Relaxed point defects in Bi14Mo5O36 (C2)

Each is one defect in a periodic cell, named by the atoms that it adds and removes. Nearby atoms may have rearranged, and its site needn't be the most stable one. Unless it was free, the lattice is the bulk crystal's, which may come from another functional.

Mo in place of one O atom (Bi28Mo11O71, charge -4), relaxed in r2SCAN:
110
Lattice="1.4572 -5.6651 -8.5401 -1.4572 -5.6651 8.5401 -17.2407 -2.8326 -0.0617" pbc="T T T"
O -13.38 -7.812 -7.376
O -0.117 -6.651 -7.124
Bi -9.828 -8.655 -6.442
Bi -15.261 -8.393 -5.871
O -8.164 -7.356 -5.907
O -5.867 -6.302 -5.468
O -11.125 -7.261 -5.32
O -13.909 -6.956 -4.88
O -13.867 -9.819 -4.835
Bi -3.705 -5.754 -4.731
Bi -6.512 -8.196 -4.504
O 0.601 -4.413 -4.389
O 0.654 -7.206 -4.229
Bi -9.217 -5.331 -3.992
Bi -12.116 -8.549 -3.753
O -2.056 -7.023 -3.813
O -1.962 -4.133 -3.752
Bi -14.804 -11.173 -3.372
Bi -14.713 -5.5 -3.366
O -4.767 -7.125 -3.281
O -9.953 -8.973 -3.177
O -4.569 -4.414 -3.182
O -7.369 -4.445 -3.133
O -7.551 -7.185 -2.856
Bi -0.397 -5.713 -2.881
O -12.541 -5.113 -2.616
O -12.903 -10.178 -2.281
O -7.718 -10.04 -2.309
Bi -3.217 -8.614 -2.332
Bi -3.149 -2.887 -2.33
Bi -5.985 -5.599 -1.991
O -15.428 -9.188 -1.834
O -10.255 -6.384 -1.821
Bi -8.904 -8.242 -1.53
O -0.935 -7.831 -1.278
O -16.383 -6.655 -1.282
O -13.756 -12.463 -1.217
O -13.361 -7.328 -1.208
O -1.115 -1.885 -1.103
O -16.38 -12.803 -0.979
Mo -11.532 -5.182 -1.008
Bi -9.408 -3.253 -0.982
Mo -11.938 -11.089 -0.919
O -2.177 -10.438 -0.892
O -2.02 -4.723 -0.828
O -10.413 -10.284 -0.525
O -5.023 -9.243 -0.532
Mo -14.348 -8.585 -0.531
O -5.093 -3.699 -0.38
O -3.941 -6.741 -0.264
Mo -17.164 -5.573 -0.151
O -3.974 -1.187 -0.181
Mo -17.22 -11.497 -0.092
O -13.111 -3.988 0.015
O -13.153 -9.743 0.236
O -6.848 -7.128 0.174
O -6.711 -1.345 0.22
O -15.916 -4.41 0.363
Mo -2.781 -11.402 0.496
Mo -2.687 -5.737 0.472
O -15.956 -10.479 0.566
O -12.174 -12.129 0.726
O -11.446 -5.778 0.693
Mo -5.795 -8.4 0.827
O -15.076 -7.839 0.898
Mo -5.806 -2.709 0.905
O -1.431 -6.756 1.204
O -0.779 -9.46 1.36
O -0.497 -3.609 1.358
Bi -8.621 -11.431 1.481
O -6.947 -9.576 1.486
O -3.609 -10.425 1.703
Bi -8.717 -5.723 1.705
O -7.067 -3.719 1.656
O -3.36 -4.808 1.806
Bi -11.283 -8.555 1.869
Bi -13.929 -11.555 2.17
O -4.805 -7.854 2.205
Bi -13.94 -5.726 2.307
O -4.783 -2.256 2.293
O -9.737 -10.028 2.701
Bi -16.747 -8.426 2.732
O -9.716 -7.329 2.798
O -7.24 -6.338 3.021
O -12.604 -7.286 3.056
O -12.419 -9.971 3.168
O -9.623 -4.466 3.203
Bi -2.311 -8.571 3.299
Bi -2.324 -2.88 3.326
O -15.308 -6.884 3.646
O -12.711 -4.512 3.573
O -15.316 -9.804 3.71
Bi -5.196 -5.802 3.771
Bi -8.018 -8.268 4.101
O -0.788 -7.188 4.208
O -0.79 -4.376 4.191
Bi -13.458 -8.639 4.702
O -3.475 -7.056 4.733
O -3.399 -4.146 4.814
Bi -10.668 -5.438 4.888
O -6.126 -7.198 5.229
O -6.167 -4.39 5.245
O -11.331 -9.078 5.36
O -8.863 -6.904 5.501
Bi -1.861 -5.735 5.632
O -12.796 -6.679 6.294
O -16.607 -9.173 6.407
Bi -7.428 -5.682 6.616
Mo -13.499 -7.959 7.82
Mo -15.987 -8.42 7.946

Mo in place of one O atom (Bi28Mo11O71, charge +3, atomic moments summing to 0.9 μB), loosely relaxed in r2SCAN:
110
Lattice="1.4572 -5.6651 -8.5401 -1.4572 -5.6651 8.5401 -17.2407 -2.8326 -0.0617" pbc="T T T"
O -0.233 -6.606 -6.987
Bi -9.79 -8.469 -6.488
O -3.414 -7.805 -6.178
Bi -15.379 -8.435 -5.902
O -8.245 -7.069 -5.749
O -11.149 -7.219 -5.297
O -5.863 -6.15 -5.26
O -13.787 -9.937 -5.009
O -13.845 -6.985 -4.955
Bi -3.676 -5.738 -4.699
Bi -6.39 -8.158 -4.407
O 0.681 -7.166 -4.259
O 0.694 -4.316 -4.287
Bi -9.228 -5.561 -4.154
Bi -12.146 -8.689 -3.912
O -1.988 -7.024 -3.724
O -1.924 -4.176 -3.678
Bi -14.877 -11.334 -3.575
Bi -14.966 -5.617 -3.517
O -9.929 -8.929 -3.267
O -4.66 -9.985 -3.203
O -4.72 -7.121 -3.18
O -4.676 -4.354 -3.23
O -7.56 -7.114 -2.889
O -12.24 -10.962 -2.843
Bi -0.403 -5.659 -2.826
O -7.516 -9.959 -2.725
O -8.083 -4.156 -2.716
Bi -3.201 -2.878 -2.284
Bi -3.146 -8.585 -2.235
O -12.456 -4.55 -2.104
O -14.959 -9.079 -1.972
Bi -5.857 -5.597 -1.88
O -10.22 -6.513 -1.678
Bi -8.68 -8.49 -1.645
O -12.96 -7.112 -1.462
Bi -8.712 -2.594 -1.459
O -16.398 -12.745 -1.32
Mo -11.622 -11.542 -1.251
O -16.299 -6.536 -1.184
O -0.913 -7.774 -1.014
O -1.228 -1.914 -1.029
O -2.233 -10.524 -0.898
Mo -11.508 -5.607 -0.918
Mo -12.275 -2.709 -0.906
O -10.014 -10.966 -0.815
O -2.097 -4.725 -0.795
Mo -13.838 -8.533 -0.748
O -5.116 -3.638 -0.613
O -5.153 -9.184 -0.528
O -12.635 -9.842 -0.437
O -4.217 -6.562 -0.396
O -10.629 -4.046 -0.398
Mo -17.072 -11.563 -0.079
Mo -17.208 -5.511 -0.097
O -4.089 -1.214 -0.116
O -6.907 -7.046 0.206
O -6.844 -1.597 0.309
O -12.222 -12.45 0.405
O -13.428 -3.736 0.388
Mo -2.867 -11.411 0.523
Mo -2.977 -5.573 0.482
O -16.117 -4.224 0.546
O -15.899 -10.442 0.584
O -11.785 -6.192 0.732
O -14.481 -8.034 0.792
O -15.242 -13.048 0.93
Mo -5.79 -8.275 0.861
Mo -5.684 -2.809 0.903
O -0.724 -9.456 1.349
O -0.496 -3.614 1.379
O -1.898 -6.526 1.498
Bi -8.457 -11.256 1.634
O -3.701 -10.336 1.63
O -3.78 -4.452 1.587
O -6.824 -3.992 1.59
O -6.896 -9.387 1.71
Bi -8.597 -5.658 1.654
Bi -11.27 -8.467 2.04
Bi -14.089 -11.548 2.145
O -4.7 -7.653 2.12
Bi -13.969 -5.656 2.115
Bi -16.906 -8.497 2.591
O -9.667 -9.96 2.89
O -9.734 -7.198 2.867
O -9.658 -4.298 2.987
O -12.625 -7.139 3.129
O -7.317 -6.307 3.148
O -12.535 -4.339 3.212
Bi -2.423 -8.527 3.28
Bi -2.379 -2.785 3.339
O -15.371 -7.014 3.446
O -12.277 -9.764 3.525
O -15.306 -9.877 3.585
Bi -5.18 -5.723 3.82
Bi -8.013 -8.179 4.126
O -0.762 -7.201 4.122
O -0.75 -4.39 4.162
Bi -13.798 -8.432 4.468
Bi -10.741 -5.312 4.566
O -3.522 -7.074 4.687
O -3.392 -4.134 4.85
O -6.213 -7.071 5.317
Bi -1.923 -5.685 5.649
O -9.034 -7.023 5.721
O -12.206 -7.543 6.353
O -16.849 -9.441 6.6
Bi -7.339 -5.58 6.653
O -15.205 -7.212 6.822
Mo -16.245 -8.434 7.925

Mo in place of one O atom (Bi28Mo11O71, charge +1, atomic moments summing to 0.9 μB), loosely relaxed in r2SCAN:
110
Lattice="1.4572 -5.6651 -8.5401 -1.4572 -5.6651 8.5401 -17.2407 -2.8326 -0.0617" pbc="T T T"
Mo -1.415 -5.837 -8.073
O -0.171 -6.733 -7.196
Bi -9.901 -8.497 -6.592
O -3.368 -7.829 -6.206
O -8.234 -7.217 -5.876
Bi -15.388 -8.52 -5.79
O -11.076 -7.208 -5.269
O -5.945 -6.11 -5.296
O -13.861 -9.862 -4.805
O -13.874 -7.076 -4.799
Bi -3.734 -5.809 -4.765
Bi -6.547 -8.147 -4.542
O 0.642 -7.204 -4.462
O 0.703 -4.422 -4.325
Bi -9.283 -5.309 -3.987
Bi -12.218 -8.617 -3.807
O -2.013 -7.091 -3.764
O -1.946 -4.188 -3.736
Bi -15.081 -11.374 -3.565
Bi -14.962 -5.699 -3.373
O -4.715 -7.213 -3.303
O -4.647 -4.403 -3.265
O -7.657 -7.118 -3.009
Bi -0.509 -5.726 -2.847
O -7.531 -9.963 -2.745
O -7.628 -4.342 -2.653
O -10.22 -9.526 -2.59
O -12.625 -10.527 -2.362
Bi -3.253 -8.616 -2.302
Bi -3.211 -2.949 -2.327
O -12.654 -4.879 -2.048
Bi -5.933 -5.555 -1.947
O -15.478 -9.811 -1.799
O -10.418 -6.706 -1.808
O -16.835 -12.213 -1.747
O -13.493 -7.571 -1.701
Bi -8.635 -8.484 -1.576
Bi -8.731 -2.741 -1.572
O -10.274 -12.137 -1.412
O -0.857 -2.25 -1.222
Mo -11.243 -10.695 -1.001
O -2.247 -10.667 -0.968
Mo -11.472 -5.579 -0.92
O -2.175 -4.81 -0.95
Mo -13.789 -10.741 -0.76
O -16.315 -7.301 -0.813
O -0.959 -7.213 -0.663
O -5.31 -3.589 -0.732
Mo -14.176 -2.796 -0.687
O -5.103 -9.235 -0.578
Mo -14.49 -8.49 -0.564
O -10.382 -4.288 -0.383
Mo -16.917 -11.16 -0.291
O -4.043 -6.763 -0.173
O -4.104 -1.309 -0.145
O -10.345 -9.44 0.005
O -14.914 -12.708 0.142
Mo -0.021 -3.145 0.05
O -6.777 -7.019 0.284
O -6.819 -1.485 0.392
O -12.249 -11.335 0.543
Mo -2.876 -5.62 0.506
O -15.524 -10.223 0.622
O -11.978 -6.324 0.612
O -13.437 -3.822 0.553
Mo -5.738 -8.347 0.844
O -16.096 -4.961 0.798
Mo -5.705 -2.772 0.853
O -0.352 -9.237 1.108
O -14.225 -7.884 1.143
O -0.985 -3.904 1.34
O -3.869 -4.452 1.393
O -6.94 -9.462 1.52
Bi -8.63 -11.273 1.617
O -3.589 -10.405 1.629
Bi -8.599 -5.625 1.597
O -6.849 -3.921 1.574
O -1.965 -6.45 1.793
Bi -11.395 -8.467 1.951
Bi -14.013 -5.858 2.229
O -4.775 -7.888 2.279
Bi -13.999 -11.4 2.425
O -9.715 -7.215 2.666
Bi -16.891 -8.63 2.753
O -9.784 -9.93 2.901
O -9.783 -4.287 2.87
O -7.387 -6.181 3.2
Bi -2.496 -2.909 3.247
O -12.598 -9.973 3.349
Bi -2.43 -8.492 3.285
O -12.431 -4.253 3.337
O -12.53 -7.037 3.436
O -15.379 -7.106 3.542
O -15.336 -10 3.826
Bi -5.175 -5.777 3.796
Bi -7.996 -8.15 4.015
O -0.868 -4.483 4.124
O -0.756 -7.262 4.25
Bi -10.836 -5.458 4.452
Bi -13.609 -8.536 4.732
O -3.505 -7.096 4.694
O -3.466 -4.209 4.799
O -6.205 -7.144 5.244
O -6.099 -4.413 5.317
O -11.436 -8.953 5.386
O -9 -7.109 5.633
Bi -1.943 -5.673 5.737
Bi -7.411 -5.628 6.577
O -16.754 -9.206 6.693
O -14.362 -7.653 6.959

Mo in place of one O atom (Bi28Mo11O71, charge +5, atomic moments summing to 0.9 μB), loosely relaxed in r2SCAN:
110
Lattice="1.4572 -5.6651 -8.5401 -1.4572 -5.6651 8.5401 -17.2407 -2.8326 -0.0617" pbc="T T T"
O -0.244 -6.577 -7.003
Bi -9.757 -8.477 -6.492
O -3.459 -7.834 -6.206
Bi -15.404 -8.426 -5.894
O -8.256 -7.065 -5.764
O -11.086 -7.193 -5.294
O -5.826 -6.201 -5.317
O -13.785 -9.928 -4.987
O -13.827 -6.974 -4.922
Bi -3.658 -5.718 -4.734
Bi -6.278 -8.206 -4.425
O 0.683 -7.139 -4.288
O 0.698 -4.285 -4.282
Bi -9.166 -5.661 -4.185
Bi -12.099 -8.648 -3.931
O -1.974 -7.007 -3.756
O -1.938 -4.162 -3.722
Bi -14.962 -11.33 -3.582
Bi -15.015 -5.619 -3.514
O -9.868 -8.912 -3.317
O -4.693 -4.355 -3.28
O -4.653 -9.978 -3.218
O -4.678 -7.138 -3.232
O -7.483 -7.138 -2.947
O -12.192 -10.883 -2.765
O -7.494 -10.012 -2.755
Bi -0.441 -5.633 -2.835
O -7.836 -4.278 -2.556
Bi -3.211 -2.895 -2.294
Bi -3.143 -8.574 -2.242
O -12.596 -4.571 -2.001
O -15.07 -9.054 -1.928
Bi -5.881 -5.592 -1.916
Bi -8.607 -8.497 -1.687
O -10.213 -6.589 -1.723
O -12.98 -7.146 -1.446
Bi -8.521 -2.688 -1.362
O -16.359 -12.663 -1.347
Mo -11.651 -11.39 -1.156
O -16.252 -6.459 -1.22
O -1.228 -1.909 -1.052
O -2.25 -10.555 -0.956
O -0.888 -7.756 -0.986
Mo -12.379 -2.908 -0.955
Mo -11.52 -5.776 -0.919
O -10.168 -10.579 -0.8
O -2.121 -4.749 -0.848
Mo -13.961 -8.516 -0.71
O -5.037 -3.683 -0.661
O -5.15 -9.186 -0.574
O -10.73 -4.151 -0.472
O -12.832 -9.892 -0.319
O -4.152 -6.644 -0.309
Mo -17.193 -5.468 -0.123
O -4.106 -1.224 -0.109
Mo -17.058 -11.527 -0.035
O -6.895 -1.78 0.198
O -12.1 -12.496 0.319
O -6.878 -7.078 0.253
Mo -2.879 -11.404 0.492
Mo -2.963 -5.566 0.478
O -16.138 -4.153 0.546
O -13.472 -3.58 0.455
O -15.945 -10.372 0.695
O -11.677 -6.332 0.724
O -14.639 -7.947 0.772
O -15.322 -12.952 0.927
Mo -5.752 -8.312 0.859
Mo -5.638 -2.907 0.871
O -0.764 -9.456 1.325
O -0.478 -3.61 1.326
O -1.855 -6.449 1.541
O -6.757 -4.112 1.528
Bi -8.421 -11.263 1.62
O -3.712 -10.3 1.57
Bi -8.597 -5.726 1.646
O -3.808 -4.429 1.551
O -6.865 -9.447 1.678
Bi -11.234 -8.526 2.074
Bi -14.121 -11.501 2.196
O -4.712 -7.699 2.177
Bi -14.028 -5.637 2.183
Bi -16.947 -8.481 2.556
O -9.612 -9.994 2.92
O -9.739 -7.222 2.897
O -9.656 -4.311 2.949
O -12.656 -7.181 3.102
O -7.34 -6.295 3.182
O -12.529 -4.347 3.219
Bi -2.446 -8.491 3.25
Bi -2.404 -2.761 3.305
O -15.344 -6.995 3.483
O -15.24 -9.868 3.555
O -12.242 -9.78 3.589
Bi -5.179 -5.722 3.784
Bi -7.958 -8.193 4.146
O -0.742 -7.161 4.099
O -0.752 -4.333 4.14
Bi -13.815 -8.433 4.431
Bi -10.697 -5.302 4.548
O -3.505 -7.037 4.668
O -3.41 -4.118 4.806
O -6.205 -7.073 5.309
Bi -1.976 -5.651 5.63
O -9.033 -7.095 5.768
O -16.901 -9.396 6.626
O -12.355 -7.406 6.722
Bi -7.295 -5.577 6.657
O -15.149 -7.191 6.885
Mo -16.336 -8.339 7.904

Mo in place of one O atom (Bi28Mo11O71, charge -1, atomic moments summing to 0.8 μB), loosely relaxed in r2SCAN:
110
Lattice="1.4572 -5.6651 -8.5401 -1.4572 -5.6651 8.5401 -17.2407 -2.8326 -0.0617" pbc="T T T"
O -13.491 -7.778 -7.41
O -0.277 -6.662 -7.078
Bi -9.82 -8.484 -6.43
O -3.333 -7.839 -6.296
O -8.15 -7.188 -5.898
Bi -15.329 -8.449 -5.836
O -5.838 -6.192 -5.4
O -11.169 -7.128 -5.213
O -13.846 -9.834 -4.855
O -13.936 -7 -4.884
Bi -3.64 -5.765 -4.72
Bi -6.442 -8.12 -4.529
O 0.658 -4.405 -4.292
O 0.665 -7.223 -4.242
Bi -9.387 -5.3 -4.181
Bi -12.236 -8.559 -3.794
O -2.018 -7.089 -3.782
O -1.957 -4.198 -3.704
Bi -14.749 -11.265 -3.394
Bi -14.83 -5.563 -3.407
O -4.719 -7.169 -3.295
O -9.972 -8.892 -3.187
O -4.619 -4.43 -3.223
O -7.509 -7.173 -2.885
Bi -0.379 -5.76 -2.836
O -7.488 -4.304 -2.775
O -12.264 -5.284 -2.551
O -12.599 -10.513 -2.512
O -7.723 -10.092 -2.364
Bi -3.204 -8.633 -2.305
Bi -3.176 -2.943 -2.303
Bi -5.916 -5.621 -1.933
O -15.4 -9.335 -1.848
Bi -8.79 -2.933 -1.71
Bi -8.709 -8.41 -1.598
O -13.431 -7.447 -1.363
O -13.714 -12.517 -1.338
O -16.319 -6.794 -1.199
O -9.791 -5.192 -1.203
O -16.374 -12.735 -1.061
O -1.028 -7.784 -1.103
O -1.113 -2.022 -1.089
Mo -11.867 -11.247 -0.951
O -2.185 -10.509 -0.865
Mo -11.563 -5.077 -0.889
O -2.103 -4.805 -0.778
Mo -12.149 -2.462 -0.705
O -5.131 -9.28 -0.56
O -10.383 -10.41 -0.476
Mo -14.395 -8.618 -0.542
O -5.105 -3.689 -0.525
O -4.075 -6.809 -0.25
O -4.112 -1.173 -0.233
Mo -17.201 -11.489 -0.063
Mo -17.134 -5.646 -0.138
O -13.155 -9.822 0.015
O -13.23 -4.039 0.07
O -6.857 -7.097 0.223
O -6.831 -1.491 0.21
O -15.946 -4.405 0.323
Mo -2.892 -11.416 0.497
Mo -2.856 -5.75 0.522
O -15.996 -10.397 0.605
O -12.244 -12.222 0.74
O -11.765 -6.06 0.697
Mo -5.752 -8.352 0.836
Mo -5.748 -2.748 0.856
O -14.938 -7.848 0.988
O -0.735 -9.446 1.388
O -0.447 -3.61 1.417
Bi -8.53 -11.305 1.524
O -1.668 -6.667 1.452
O -3.709 -10.36 1.638
O -6.918 -9.472 1.583
O -6.929 -3.841 1.613
Bi -8.664 -5.65 1.692
O -3.642 -4.706 1.695
Bi -11.292 -8.418 1.825
Bi -13.991 -11.529 2.168
O -4.77 -7.792 2.218
Bi -13.874 -5.724 2.158
Bi -16.713 -8.431 2.717
O -9.695 -7.271 2.73
O -9.742 -9.995 2.765
O -12.477 -9.958 3.105
O -12.567 -7.225 3.1
O -7.315 -6.278 3.146
O -9.678 -4.376 3.124
Bi -2.338 -8.579 3.334
O -12.64 -4.42 3.427
Bi -2.312 -2.89 3.352
O -15.287 -9.85 3.744
O -15.227 -6.984 3.656
Bi -5.162 -5.795 3.813
Bi -7.989 -8.212 4.066
O -0.769 -7.271 4.247
O -0.767 -4.424 4.209
Bi -13.528 -8.579 4.621
O -3.478 -7.091 4.739
Bi -10.866 -5.307 4.684
O -3.397 -4.195 4.841
O -11.248 -8.91 5.03
O -6.181 -7.203 5.259
O -6.155 -4.423 5.307
O -8.988 -7.111 5.665
Bi -1.842 -5.754 5.661
O -16.621 -9.185 6.398
O -12.49 -6.977 6.487
Bi -7.377 -5.7 6.651
Mo -16.07 -8.403 7.951

Mo in place of one O atom (Bi28Mo11O71, charge -3, atomic moments summing to 0.9 μB), loosely relaxed in r2SCAN:
110
Lattice="1.4572 -5.6651 -8.5401 -1.4572 -5.6651 8.5401 -17.2407 -2.8326 -0.0617" pbc="T T T"
O -13.548 -7.71 -7.411
O -0.235 -6.616 -7.106
Bi -9.801 -8.682 -6.46
Bi -15.331 -8.38 -5.831
O -8.244 -7.302 -5.745
O -5.809 -6.492 -5.621
O -11.225 -7.307 -5.331
O -13.95 -6.931 -4.86
O -13.884 -9.768 -4.814
Bi -3.722 -5.775 -4.758
Bi -6.498 -8.268 -4.533
O 0.627 -4.35 -4.311
O 0.633 -7.183 -4.237
Bi -9.217 -5.389 -4.1
Bi -12.206 -8.563 -3.757
O -2.076 -7.026 -3.84
O -1.981 -4.158 -3.764
Bi -14.787 -11.19 -3.363
Bi -14.811 -5.49 -3.397
O -4.801 -7.16 -3.313
O -7.296 -4.658 -3.335
O -4.566 -4.48 -3.156
O -9.972 -8.978 -3.149
Bi -0.428 -5.721 -2.873
O -7.501 -7.34 -2.815
O -12.395 -5.117 -2.544
O -12.84 -10.346 -2.378
Bi -3.255 -8.644 -2.328
Bi -3.171 -2.939 -2.322
O -7.831 -10.23 -2.163
Bi -5.988 -5.706 -2.011
O -15.419 -9.178 -1.853
Bi -8.783 -8.465 -1.505
O -13.553 -12.659 -1.371
O -9.808 -5.533 -1.393
Bi -8.874 -3.135 -1.346
O -1.048 -7.744 -1.223
O -13.339 -7.417 -1.174
O -16.322 -6.672 -1.209
O -1.121 -1.924 -1.089
O -16.391 -12.613 -1.02
Mo -11.446 -4.88 -0.96
Mo -11.922 -11.098 -0.904
O -2.185 -10.42 -0.873
O -2.018 -4.74 -0.793
O -5.067 -9.284 -0.575
Mo -14.415 -8.58 -0.488
O -10.523 -10.11 -0.437
O -5.047 -3.701 -0.412
O -3.963 -6.767 -0.301
O -4.051 -1.143 -0.266
O -13.036 -3.572 -0.175
Mo -17.145 -5.558 -0.13
Mo -0.033 -8.541 0.001
O -6.788 -1.453 0.129
O -13.262 -9.836 0.163
O -6.901 -7.249 0.265
O -15.94 -4.337 0.354
Mo -2.865 -11.378 0.476
Mo -2.725 -5.768 0.472
O -16.032 -10.309 0.579
O -12.169 -12.165 0.699
O -11.64 -5.541 0.757
Mo -5.791 -8.503 0.857
Mo -5.78 -2.739 0.871
O -15.022 -7.793 1.002
O -1.49 -6.768 1.272
Bi -8.683 -11.568 1.433
O -0.752 -9.417 1.381
O -0.46 -3.553 1.408
O -6.895 -9.707 1.528
O -3.716 -10.376 1.644
O -6.989 -3.799 1.632
Bi -8.713 -5.728 1.685
O -3.433 -4.825 1.77
Bi -11.313 -8.595 1.863
Bi -13.942 -11.546 2.188
O -4.83 -7.865 2.22
O -4.732 -2.229 2.215
Bi -13.896 -5.766 2.3
O -9.81 -10.114 2.641
Bi -16.708 -8.391 2.738
O -9.696 -7.381 2.699
O -12.559 -7.268 3.099
O -7.351 -6.271 3.15
O -9.68 -4.444 3.12
O -12.466 -10.008 3.158
Bi -2.341 -8.544 3.323
Bi -2.332 -2.875 3.327
O -15.283 -6.87 3.657
O -12.732 -4.576 3.669
O -15.31 -9.782 3.759
Bi -5.229 -5.821 3.777
Bi -8.053 -8.299 4.087
O -0.793 -7.215 4.247
O -0.801 -4.386 4.203
O -3.482 -7.059 4.725
Bi -13.399 -8.668 4.767
Bi -10.871 -5.446 4.777
O -3.427 -4.153 4.805
O -11.136 -9.002 5.132
O -6.159 -7.254 5.22
O -6.182 -4.441 5.271
Bi -1.882 -5.712 5.643
O -8.954 -7.181 5.692
O -12.493 -6.624 6.34
O -16.733 -9.109 6.442
Bi -7.434 -5.804 6.641
Mo -12.928 -7.938 7.824
Mo -16.135 -8.295 7.948

Mo in place of one O atom (Bi28Mo11O71, charge -5, atomic moments summing to 0.9 μB), loosely relaxed in r2SCAN:
110
Lattice="1.4572 -5.6651 -8.5401 -1.4572 -5.6651 8.5401 -17.2407 -2.8326 -0.0617" pbc="T T T"
O -13.485 -7.785 -7.387
O -0.183 -6.622 -7.096
Bi -9.799 -8.726 -6.475
Bi -15.301 -8.389 -5.793
O -8.227 -7.342 -5.812
O -5.849 -6.433 -5.565
O -11.2 -7.323 -5.347
O -13.889 -9.759 -4.766
O -13.939 -6.933 -4.831
Bi -3.738 -5.772 -4.751
Bi -6.544 -8.248 -4.499
O 0.6 -4.395 -4.322
O 0.628 -7.195 -4.208
Bi -9.207 -5.385 -4.066
O -2.083 -7.016 -3.822
Bi -12.122 -8.555 -3.721
O -1.975 -4.145 -3.75
Bi -14.761 -11.175 -3.326
O -4.801 -7.143 -3.297
Bi -14.687 -5.469 -3.327
O -7.297 -4.569 -3.308
O -4.559 -4.456 -3.162
O -9.946 -8.973 -3.147
Bi -0.428 -5.715 -2.862
O -7.535 -7.242 -2.821
O -12.41 -5.074 -2.644
O -12.865 -10.295 -2.316
O -7.758 -10.109 -2.271
Bi -3.25 -8.627 -2.344
Bi -3.174 -2.903 -2.335
Bi -6.011 -5.642 -2.007
O -15.427 -9.17 -1.826
O -10.212 -6.391 -1.625
Bi -8.921 -8.242 -1.472
O -1.031 -7.769 -1.244
O -13.381 -7.328 -1.155
O -16.361 -6.667 -1.224
Bi -9.163 -3.324 -1.094
O -1.129 -1.899 -1.082
O -16.4 -12.655 -0.974
Mo -11.922 -11.084 -0.857
Mo -11.437 -5.017 -0.947
O -2.164 -10.396 -0.848
O -1.986 -4.712 -0.784
O -5.021 -9.276 -0.57
Mo -14.41 -8.544 -0.484
O -10.522 -10.09 -0.39
O -5.062 -3.69 -0.394
O -3.935 -6.737 -0.339
O -13.078 -3.665 -0.328
O -3.986 -1.165 -0.255
Mo -17.173 -5.569 -0.124
Mo -0.043 -8.562 0.014
O -13.249 -9.753 0.218
O -6.847 -7.203 0.186
O -6.718 -1.371 0.177
O -15.956 -4.37 0.38
Mo -2.827 -11.384 0.49
Mo -2.7 -5.757 0.462
O -16.034 -10.344 0.59
O -12.287 -12.156 0.698
Mo -5.77 -8.458 0.823
O -11.54 -5.538 0.8
Mo -5.778 -2.701 0.888
O -15.082 -7.785 0.982
O -1.468 -6.789 1.236
Bi -8.677 -11.549 1.427
O -0.762 -9.425 1.402
O -0.499 -3.57 1.404
O -6.884 -9.645 1.514
Bi -8.7 -5.721 1.642
O -3.695 -10.41 1.673
O -6.999 -3.735 1.67
O -3.407 -4.83 1.778
Bi -11.313 -8.605 1.855
Bi -13.935 -11.537 2.219
O -4.769 -7.834 2.163
O -4.719 -2.213 2.239
Bi -13.877 -5.777 2.341
O -9.777 -10.11 2.64
O -9.652 -7.396 2.637
Bi -16.714 -8.399 2.759
O -7.24 -6.335 2.994
O -12.44 -10.046 3.143
O -12.555 -7.285 3.079
O -9.621 -4.478 3.141
Bi -2.313 -8.556 3.329
Bi -2.324 -2.874 3.34
O -15.311 -6.843 3.656
Bi -5.202 -5.815 3.749
O -12.737 -4.564 3.671
O -15.326 -9.776 3.756
Bi -8.021 -8.285 4.017
O -0.81 -4.39 4.212
O -0.794 -7.216 4.257
O -3.474 -7.066 4.727
O -3.432 -4.138 4.8
Bi -13.348 -8.695 4.854
Bi -10.714 -5.437 4.875
O -11.155 -9.04 5.162
O -6.122 -7.248 5.175
O -6.194 -4.42 5.224
O -8.869 -6.957 5.443
Bi -1.861 -5.738 5.646
O -16.82 -9.153 6.441
O -12.519 -6.589 6.382
Bi -7.464 -5.726 6.584
O -15.08 -7.037 7.117
Mo -13.077 -7.928 7.816
Mo -16.176 -8.338 7.953
